Relaxed structures: Im-3m Ta(100) on P42/mnm ZnSb2O6(100)

4 cells of Ta(100) on 1 of ZnSb2O6(100), with [01-1] along [010]; the film is strained by +0.2% and −0.2% in the plane and +0.1% along its normal. The learned potential PET-MAD placed the film on the substrate, for up to three pairs of terminations. DFT then relaxed up to 6 Å on each side of the interface, with the rest of the substrate held and the rest of the film rigid, and the same atoms of each slab alone.

The interface (O48Sb16Ta28Zn8), relaxed in r2SCAN+rVV10:
100
Lattice="4.6675 0 0 0 9.299 0 0 0 43.2" pbc="T T F"
O 2.943 2.947 6.662
O 2.948 6.352 6.663
O 3.112 0 6.824
Zn 2.572 4.65 7.501
Sb 2.387 1.566 7.811
Sb 2.388 7.731 7.81
O 1.287 0 8.526
O 1.242 3.003 8.604
O 1.242 6.295 8.603
O 3.711 4.65 9.229
O 3.666 1.577 9.275
O 3.665 7.724 9.276
Sb 4.65 3.098 10.11
Sb 4.65 6.203 10.109
Zn 0.031 0.002 10.163
O 0.945 1.612 11.032
O 0.886 4.651 10.981
O 0.945 7.689 11.031
O 3.271 3.051 11.543
O 3.272 6.248 11.545
O 3.228 0.001 11.587
Sb 2.334 1.559 12.462
Zn 2.334 4.65 12.462
Sb 2.334 7.74 12.462
O 1.449 0 13.346
O 1.404 3.04 13.392
O 1.404 6.259 13.392
O 3.737 1.609 13.865
O 3.783 4.65 13.911
O 3.737 7.689 13.865
Zn 0 0 14.795
Sb 0 3.091 14.795
Sb 0 6.208 14.795
O 0.93 1.609 15.725
O 0.885 4.65 15.68
O 0.93 7.689 15.725
O 3.218 0 16.245
O 3.264 3.04 16.199
O 3.264 6.259 16.199
Sb 2.334 1.559 17.129
Zn 2.334 4.65 17.129
Sb 2.334 7.74 17.129
O 1.449 0 18.014
O 1.404 3.04 18.059
O 1.404 6.259 18.059
O 3.737 1.609 18.533
O 3.737 7.689 18.533
O 3.783 4.65 18.578
Zn 0 0 19.463
Sb 0 3.091 19.463
Sb 0 6.208 19.463
O 0.904 1.612 20.408
O 0.873 4.645 20.374
O 0.913 7.684 20.41
O 3.165 0.011 20.828
O 3.237 6.239 20.839
O 3.262 3.048 20.886
Sb 2.331 1.536 21.771
Zn 2.364 4.653 21.814
Sb 2.359 7.757 21.771
O 1.474 0 22.725
O 1.447 2.993 22.783
O 1.533 6.298 22.814
O 3.876 7.75 23.021
O 3.706 1.553 23.197
O 3.92 4.673 23.256
Sb 0.016 3.074 24.128
Sb 0.074 6.282 24.144
Zn 4.54 0.003 24.189
O 1.386 4.659 24.893
O 2.791 8.342 25.386
O 1.855 2.274 26.441
Ta 1.812 0.08 26.64
Ta 1.83 4.53 26.748
Ta 3.901 7.306 26.658
Ta 4.161 2.283 26.82
Ta 4.133 4.675 28.392
Ta 1.711 6.99 28.399
Ta 4.059 0.029 28.518
Ta 1.761 2.302 28.622
Ta 1.739 4.666 30.082
Ta 4.052 6.971 30.068
Ta 4.081 2.348 30.155
Ta 1.736 9.284 30.15
Ta 1.732 2.322 31.745
Ta 4.066 4.647 31.745
Ta 1.732 6.972 31.745
Ta 4.066 9.296 31.745
Ta 4.064 2.321 33.423
Ta 1.731 4.646 33.423
Ta 4.064 6.97 33.423
Ta 1.731 9.295 33.423
Ta 1.727 2.32 35.089
Ta 4.061 4.644 35.089
Ta 1.727 6.969 35.089
Ta 4.061 9.294 35.089
Ta 4.059 2.32 36.529
Ta 1.725 4.644 36.529
Ta 4.059 6.969 36.529
Ta 1.725 9.294 36.529

The strained slab of Im-3m Ta(100) alone (Ta28), relaxed in r2SCAN+rVV10:
28
Lattice="4.6675 0 0 0 9.299 0 0 0 23.04" pbc="T T F"
Ta 4.003 2.039 6.752
Ta 1.67 4.364 6.752
Ta 4.003 6.689 6.752
Ta 1.67 9.014 6.752
Ta 1.671 2.04 8.194
Ta 4.005 4.365 8.194
Ta 1.671 6.689 8.194
Ta 4.005 9.014 8.194
Ta 4.006 2.04 9.83
Ta 1.673 4.365 9.83
Ta 4.006 6.689 9.83
Ta 1.673 9.014 9.83
Ta 1.674 2.04 11.516
Ta 4.007 4.365 11.516
Ta 1.674 6.69 11.516
Ta 4.007 9.014 11.516
Ta 4.006 2.039 13.194
Ta 1.672 4.364 13.194
Ta 4.006 6.689 13.194
Ta 1.672 9.013 13.194
Ta 1.668 2.038 14.86
Ta 4.002 4.363 14.86
Ta 1.668 6.687 14.86
Ta 4.002 9.012 14.86
Ta 4 2.038 16.3
Ta 1.667 4.363 16.3
Ta 4 6.688 16.3
Ta 1.667 9.012 16.3
